Relaxed structures: I4/mmm PbF4(001) on R-3m LiCoO2(10-14)

4 cells of PbF4(001) on 5 of LiCoO2(10-14), with [110] along [3-2-1-1]; the film is strained by +4.2% and +3.5% in the plane and −1.0% along its normal. The learned potential PET-MAD placed the film on the substrate, for up to three pairs of terminations. DFT then relaxed up to 6 Å on each side of the interface, with the rest of the substrate held and the rest of the film rigid, and the same atoms of each slab alone.

The interface (45 Co, 80 F, 45 Li, 90 O and 20 Pb atoms), relaxed in r2SCAN+rVV10:
280
Lattice="2.8031 5.641 0 -11.2122 5.641 0 0 0 50.4" pbc="T T F"
Li 0.001 0.209 6.596
O -1.399 1.705 6.598
Li -8.408 5.85 6.596
Li -5.605 5.85 6.596
Li -2.802 5.85 6.596
Li 0.001 5.85 6.596
O -9.809 7.346 6.598
O -7.006 7.346 6.598
O -4.203 7.346 6.598
O -1.399 7.346 6.598
Co -5.605 2.945 6.701
Co -2.802 2.945 6.701
Co 0.001 2.945 6.701
O -7.006 4.269 6.715
O -4.203 4.269 6.715
O -1.4 4.269 6.715
O 1.403 4.269 6.715
Co -8.408 8.586 6.701
Co -5.605 8.586 6.701
O -7.006 9.91 6.715
O -5.606 3.083 8.527
O -2.803 3.083 8.527
O 0 3.083 8.527
O -8.409 8.724 8.527
O -5.606 8.724 8.527
Li -1.404 1.497 8.605
Co -7.008 4.366 8.635
Co -4.205 4.366 8.635
Co -1.401 4.366 8.635
Co 1.402 4.366 8.635
Li -9.813 7.138 8.605
Li -7.01 7.138 8.605
Li -4.207 7.138 8.605
Li -1.404 7.138 8.605
Co -7.007 10.007 8.635
O 0.001 0.011 8.73
O -8.409 5.652 8.73
O -5.606 5.653 8.73
O -2.803 5.652 8.73
O 0.001 5.653 8.73
Co 0 0.104 10.638
Li -5.606 2.925 10.638
Li -2.803 2.925 10.638
Li 0 2.925 10.638
O -7.008 4.445 10.561
O -4.205 4.445 10.561
O -1.402 4.445 10.561
O 1.402 4.445 10.561
Co -8.409 5.745 10.638
Co -5.606 5.745 10.638
Co -2.803 5.745 10.638
Co 0 5.745 10.638
Li -8.409 8.566 10.638
Li -5.606 8.566 10.638
O -7.008 10.086 10.561
O -1.401 1.405 10.715
O -9.811 7.046 10.715
O -7.008 7.046 10.715
O -4.205 7.046 10.715
O -1.401 7.046 10.715
O 0 0.197 12.55
O -8.409 5.838 12.55
O -5.606 5.838 12.55
O -2.803 5.838 12.55
O 0 5.838 12.55
Co -1.401 1.497 12.626
Li -7.008 4.318 12.626
Li -4.205 4.318 12.626
Li -1.402 4.318 12.626
Li 1.402 4.318 12.626
Co -9.811 7.138 12.626
Co -7.008 7.138 12.626
Co -4.205 7.138 12.626
Co -1.401 7.138 12.626
Li -7.008 9.959 12.626
O -2.803 2.798 12.703
O 0 2.798 12.703
O -8.409 8.439 12.703
O -5.606 8.439 12.703
O -2.803 8.439 12.703
O -1.401 1.59 14.538
O -9.811 7.231 14.538
O -7.008 7.231 14.538
O -4.205 7.231 14.538
O -1.401 7.231 14.538
Li 0 0.07 14.615
Co -5.606 2.89 14.615
Co -2.803 2.89 14.615
Co 0 2.89 14.615
Li -8.409 5.711 14.615
Li -5.606 5.711 14.615
Li -2.803 5.711 14.615
Li 0 5.711 14.615
Co -8.409 8.531 14.615
Co -5.606 8.531 14.615
O -7.008 4.191 14.691
O -4.205 4.191 14.691
O -1.401 4.191 14.691
O 1.402 4.191 14.691
O -7.008 9.832 14.691
O -5.606 2.982 16.526
O -2.803 2.983 16.526
O 0 2.982 16.526
O -8.409 8.623 16.526
O -5.606 8.623 16.526
Li -1.401 1.462 16.603
Co -7.008 4.283 16.603
Co -4.205 4.283 16.603
Co -1.401 4.283 16.603
Co 1.402 4.283 16.603
Li -9.811 7.104 16.603
Li -7.008 7.104 16.603
Li -4.205 7.104 16.603
Li -1.401 7.104 16.603
Co -7.008 9.924 16.603
O -8.409 5.584 16.68
O -5.606 5.584 16.68
O -2.803 5.583 16.68
O 0 5.583 16.68
O -8.409 11.225 16.68
O -7.009 4.373 18.508
O -4.207 4.372 18.507
O -1.407 4.374 18.507
O 1.396 4.377 18.506
O -7.01 10.019 18.506
Co -0.005 0.033 18.586
Li -2.817 2.866 18.646
Li -0.016 2.867 18.589
Co -8.409 5.671 18.59
Co -5.607 5.666 18.601
Co -2.807 5.667 18.604
Co -0.01 5.67 18.597
Li -8.406 8.501 18.627
Li -5.601 8.494 18.632
O -1.415 1.327 18.672
Li -5.605 2.856 18.653
O -9.812 6.965 18.659
O -7.005 6.962 18.678
O -4.205 6.962 18.692
O -1.411 6.967 18.708
O -0.007 0.121 20.455
O -5.618 5.743 20.483
O -2.81 5.743 20.48
O -8.421 5.765 20.458
O -0.004 5.752 20.47
Co -1.418 1.378 20.605
Co -9.819 7.027 20.582
Co -7.017 7.022 20.613
Co -4.211 7.006 20.634
O -0.026 2.663 20.661
Li 1.432 4.333 20.707
Co -1.408 7.008 20.655
O -8.416 8.31 20.686
O -5.603 8.301 20.72
Li -7.004 9.945 20.726
O -2.825 2.668 20.765
Li -7.035 4.297 20.78
Li -4.207 4.317 20.842
Li -1.438 4.365 20.824
O -2.808 8.28 20.774
O -9.822 7.179 22.429
O -1.414 1.489 22.453
Co -0.012 2.776 22.467
O -4.243 7.111 22.47
O -1.389 7.097 22.517
O -7.013 7.154 22.461
O 1.343 3.951 22.588
Co -8.421 8.428 22.596
Co -5.61 8.387 22.618
O -7.005 9.595 22.608
Co -2.798 2.743 22.661
O -6.985 3.915 22.676
O -4.242 3.891 22.728
O -1.386 3.896 22.71
Co -2.81 8.339 22.693
Li -5.923 5.513 23.286
Li -10.124 5.622 23.448
Li 0.817 5.5 23.634
Li -2.037 6.315 24.372
F -8.484 8.433 24.396
F -2.602 2.547 24.54
F 2.381 5.657 24.504
F -2.754 8.055 24.507
F -5.631 8.205 24.463
F -6.486 5.193 25.037
F -0.524 5.201 24.968
F -9.189 5.912 25
Li -8.156 4.298 25.069
F -3.029 5.087 25.476
F -0.043 2.18 25.791
Pb -1.488 3.689 26.102
Pb -7.355 7.361 26.193
Pb -10.872 5.653 26.469
F -6.656 9.633 26.476
F 1.73 4.252 26.638
Pb -5.015 4.328 26.681
F -2.982 2.737 27.142
F -5.468 6.41 27.271
F -9.463 6.427 27.691
F -0.664 4.277 27.83
F -0.989 0.956 28.066
F -7.02 3.951 28.165
F -3.1 5.359 28.177
F -8.068 8.473 28.248
Pb -1.401 1.115 30.188
F 0.702 1.817 30.191
F -2.098 3.23 30.186
Pb -7.007 3.935 30.188
F -4.904 4.637 30.191
F 2.107 4.64 30.186
Pb -2.802 5.346 30.188
F -0.699 6.048 30.191
F -7.704 6.05 30.186
F -3.5 7.461 30.186
Pb -8.408 8.166 30.188
F -6.305 8.868 30.191
F -4.201 2.524 32.023
F 0.003 3.934 32.023
F -9.807 5.344 32.023
F -5.603 6.754 32.023
F -1.4 1.114 32.159
F -7.006 3.934 32.159
F -2.801 5.344 32.159
F -8.407 8.165 32.159
F 0.705 1.82 33.992
Pb -4.204 2.525 33.995
F -2.101 3.227 33.998
Pb 0.001 3.935 33.995
F -4.901 4.64 33.992
F 2.104 4.637 33.998
Pb -9.81 5.346 33.995
F -7.707 6.048 33.998
F -0.696 6.05 33.992
Pb -5.605 6.756 33.995
F -3.502 7.458 33.998
F -6.303 8.871 33.992
F -1.398 1.113 35.83
F -7.004 3.934 35.83
F -2.8 5.344 35.83
F -8.406 8.165 35.83
F -4.203 2.524 35.966
F 0.002 3.934 35.966
F -9.809 5.344 35.966
F -5.604 6.755 35.966
Pb -1.401 1.115 37.802
F 0.702 1.817 37.805
F -2.098 3.23 37.799
Pb -7.007 3.935 37.802
F -4.904 4.637 37.805
F 2.107 4.64 37.799
Pb -2.802 5.346 37.802
F -0.699 6.048 37.805
F -7.704 6.05 37.799
F -3.5 7.461 37.799
Pb -8.408 8.166 37.802
F -6.305 8.868 37.805
F -1.399 1.113 39.765
F -4.198 2.523 39.846
F -7.005 3.934 39.765
F 0.007 3.933 39.846
F -9.804 5.344 39.846
F -2.8 5.344 39.765
F -5.6 6.754 39.846
F -8.407 8.165 39.765
F 0.699 1.81 41.832
Pb -4.205 2.516 41.808
F -2.102 3.215 41.831
Pb 0 3.926 41.808
F -4.907 4.63 41.832
F 2.103 4.626 41.831
Pb -9.811 5.336 41.808
F -7.708 6.036 41.831
F -0.702 6.041 41.832
Pb -5.606 6.746 41.808
F -3.503 7.446 41.831
F -6.308 8.861 41.832
F -4.21 2.517 43.758
F -0.005 3.928 43.758
F -9.816 5.338 43.758
F -5.612 6.748 43.758

The strained slab of I4/mmm PbF4(001) alone (80 F and 20 Pb atoms), relaxed in r2SCAN+rVV10:
100
Lattice="2.8031 5.641 0 -11.2122 5.641 0 0 0 33.6" pbc="T T F"
F -4.32 2.626 7.095
F -0.116 4.035 7.096
F -9.926 5.446 7.098
F -5.722 6.856 7.096
F 0.587 1.92 9.024
Pb -4.319 2.624 9.044
F -2.217 3.33 9.023
Pb -0.114 4.035 9.045
F -5.02 4.74 9.023
F 1.988 4.739 9.025
Pb -9.925 5.445 9.047
F -7.823 6.149 9.026
F -0.815 6.151 9.022
Pb -5.721 6.855 9.045
F -3.618 7.559 9.023
F -6.422 8.971 9.024
F -1.515 1.221 11.031
F -4.318 2.627 11.005
F -7.121 4.041 11.031
F -0.112 4.037 11.007
F -9.923 5.447 11.008
F -2.916 5.451 11.031
F -5.719 6.858 11.006
F -8.522 8.272 11.031
Pb -1.515 1.222 12.994
F 0.588 1.924 12.998
F -2.213 3.337 12.992
Pb -7.121 4.043 12.994
F -5.019 4.745 12.998
F 1.992 4.748 12.992
Pb -2.917 5.453 12.994
F -7.819 6.158 12.992
F -0.814 6.155 12.998
F -3.614 7.568 12.992
Pb -8.523 8.274 12.994
F -6.42 8.975 12.998
F -4.316 2.631 14.83
F -0.111 4.041 14.83
F -9.922 5.452 14.83
F -5.717 6.862 14.83
F -1.514 1.221 14.965
F -7.12 4.042 14.965
F -2.916 5.452 14.965
F -8.522 8.272 14.965
F 0.59 1.927 16.799
Pb -4.318 2.632 16.801
F -2.216 3.334 16.805
Pb -0.114 4.043 16.801
F -5.016 4.748 16.799
F 1.989 4.745 16.805
Pb -9.924 5.453 16.801
F -7.822 6.155 16.805
F -0.811 6.158 16.799
Pb -5.72 6.863 16.801
F -3.617 7.565 16.805
F -6.417 8.978 16.799
F -1.513 1.221 18.637
F -7.119 4.041 18.637
F -2.914 5.452 18.637
F -8.521 8.272 18.637
F -4.317 2.631 18.772
F -0.113 4.042 18.772
F -9.923 5.452 18.772
F -5.719 6.862 18.772
Pb -1.515 1.222 20.608
F 0.588 1.924 20.612
F -2.213 3.337 20.606
Pb -7.121 4.043 20.608
F -5.019 4.745 20.612
F 1.992 4.748 20.606
Pb -2.917 5.453 20.608
F -7.819 6.158 20.606
F -0.814 6.155 20.612
F -3.614 7.568 20.606
Pb -8.523 8.274 20.608
F -6.42 8.975 20.612
F -1.514 1.221 22.571
F -7.12 4.041 22.571
F -2.915 5.451 22.571
F -8.521 8.272 22.571
F -4.313 2.63 22.652
F -0.108 4.041 22.652
F -9.919 5.451 22.652
F -5.714 6.861 22.652
F 0.585 1.917 24.638
Pb -4.319 2.623 24.614
F -2.217 3.323 24.637
Pb -0.115 4.033 24.614
F -5.022 4.738 24.638
F 1.988 4.733 24.637
Pb -9.925 5.444 24.614
F -7.823 6.143 24.637
F -0.817 6.148 24.638
Pb -5.721 6.854 24.614
F -3.618 7.553 24.637
F -6.423 8.969 24.638
F -4.325 2.625 26.565
F -0.12 4.035 26.565
F -9.931 5.445 26.565
F -5.726 6.856 26.565
